Relaxed structures from a DFT study of the aqueous cleavage of the Si-O bond of Si(OH)3-OSi(OH)3 (a cluster model of SiO2) by H3PO4 with H3O⁺; 3 further explicit waters, its parts already together

They can include metastable forms and fragments. Learned potentials proposed many of the starting structures.

The reactants' complex (18 H, 15 O, 1 P and 2 Si atoms, charge +1, singlet), relaxed in B3LYP-D4 in a continuum of water:
36
pbc="F F F"
O 1.878 -1.081 0.419
Si 2.369 0.286 -0.333
O 3.774 -0.13 -1.035
O 2.517 1.523 0.742
O 1.292 0.803 -1.42
Si -0.151 1.133 -2.07
O 0.115 1.251 -3.669
O -0.754 2.524 -1.414
O -1.253 -0.02 -1.767
O -0.153 -0.734 2.218
P -1.583 -1.23 1.702
O -2.171 -0.228 0.734
O -2.546 -1.185 2.973
O -1.395 -2.635 1.213
O -1.776 2.255 1.023
O -0.575 -2.516 -2.682
O 0.439 -3.159 -0.444
O 0.339 1.877 2.442
H 1.213 -0.977 1.144
H 4.195 0.474 -1.666
H 3.288 1.53 1.332
H -0.625 1.437 -4.265
H -0.263 3.355 -1.526
H -1.612 -0.144 -0.843
H -0.059 0.239 2.431
H -2.036 1.252 0.957
H -2.315 -1.809 3.683
H 1.111 -2.445 -0.249
H -1.438 2.489 0.106
H -0.954 2.249 1.625
H -0.944 -1.631 -2.446
H -1.335 -3.064 -2.933
H 0.039 -2.949 -1.379
H -0.324 -2.985 0.241
H 1.154 1.903 1.888
H 0.539 2.342 3.27

The products' complex (18 H, 15 O, 1 P and 2 Si atoms, charge +1, singlet), relaxed in B3LYP-D4 in a continuum of water:
36
pbc="F F F"
O -1.347 2.141 -0.657
Si -2.451 0.929 -0.631
O -2.978 0.583 0.864
O -3.702 1.463 -1.536
O -1.773 -0.427 -1.269
Si 1.131 -2.416 0.032
O 1.661 -3.792 0.7
O 1.56 -2.215 -1.532
O -0.476 -2.277 0.145
O 2.461 1.053 0.083
P 2.119 0.243 1.275
O 3.351 0.28 2.255
O 0.873 0.755 2.059
O 1.865 -1.27 0.972
O -1.146 -0.77 2.386
O 0.927 1.771 -1.83
O -0.532 3.166 1.601
O 0.237 -0.373 -3.092
H -1.083 2.593 0.207
H -2.377 0.115 1.491
H -4.433 0.857 -1.727
H 1.368 -4.647 0.349
H 2.49 -2.305 -1.794
H -0.98 -1.611 -0.404
H -1.006 -1.533 1.782
H 3.229 -0.168 3.112
H 0.084 0.12 2.243
H -1.185 -0.365 -2.063
H -1.325 -1.132 3.268
H 0.029 1.976 -1.392
H 0.752 0.957 -2.415
H 1.55 1.476 -1.073
H 0.092 2.457 1.858
H 0.012 3.962 1.491
H 0.754 -1.117 -2.704
H 0.25 -0.48 -4.055

An intermediate (18 H, 15 O, 1 P and 2 Si atoms, charge +1, singlet), relaxed in B3LYP-D4 in a continuum of water:
36
pbc="F F F"
O 2.66 -1.755 0.335
Si 1.457 -0.679 0.617
O 0.67 -1.076 1.98
O 2.055 0.851 0.702
O 0.534 -0.745 -0.698
Si -0.806 -0.853 -1.629
O -2.279 -0.579 -0.902
O -0.993 -2.637 -0.957
O -0.703 -1.513 -3.136
O -0.435 3.199 -2.945
P -0.271 2.198 -1.735
O 1.269 2.232 -1.424
O -1.121 2.692 -0.614
O -0.66 0.804 -2.264
O -1.252 2.099 1.832
O 1.186 2.28 2.816
O 1.269 -3.921 -0.847
O -1.963 -0.384 1.819
H 3.38 -1.868 0.973
H -0.296 -0.878 2.038
H 1.833 1.391 1.505
H -2.683 0.277 -1.11
H -1.698 -3.186 -1.337
H -0.593 -0.869 -3.851
H 0.02 2.953 -3.77
H 1.584 1.735 -0.609
H -0.141 -3.192 -0.934
H -1.166 2.335 0.829
H -0.336 2.167 2.248
H -1.565 1.131 1.889
H 1.502 3.195 2.903
H 1.317 1.873 3.689
H 1.906 -3.311 -0.416
H 1.233 -4.702 -0.273
H -2.233 -0.562 0.885
H -2.677 -0.703 2.392

An intermediate (18 H, 15 O, 1 P and 2 Si atoms, charge +1, singlet), relaxed in B3LYP-D4 in a continuum of water:
36
pbc="F F F"
O -2.684 2.004 -0.525
Si -2.29 0.527 -0.004
O -3.618 -0.393 -0.167
O -1.697 0.574 1.534
O -1.027 -0.077 -0.896
Si -0.134 -1.801 -0.802
O -0.175 -1.739 -2.449
O -1.447 -2.224 0.113
O 0.711 -3.32 -0.664
O 2.792 -1.467 1.788
P 1.752 -0.525 1.279
O 0.584 -0.424 2.319
O 2.386 0.877 1.045
O 1.141 -0.977 -0.08
O -1.186 3.92 0.664
O 1.192 2.843 -0.129
O 2.783 -3.719 0.651
O 0.288 1.516 -2.302
H -2.187 2.769 -0.138
H -3.448 -1.347 -0.082
H -2.272 0.832 2.271
H 0.324 -2.443 -2.89
H -1.408 -3.092 0.541
H 0.266 -4.117 -0.988
H 2.873 -2.813 1.156
H -0.276 0.009 2.028
H 1.838 1.624 0.619
H -1.287 4.834 0.353
H -1.357 3.956 1.619
H 0.368 3.251 0.242
H 1.831 3.567 -0.22
H -0.262 2.084 -2.864
H 1.913 -3.604 0.052
H 3.552 -3.81 0.059
H 0.676 2.11 -1.61
H -0.515 0.597 -1.522
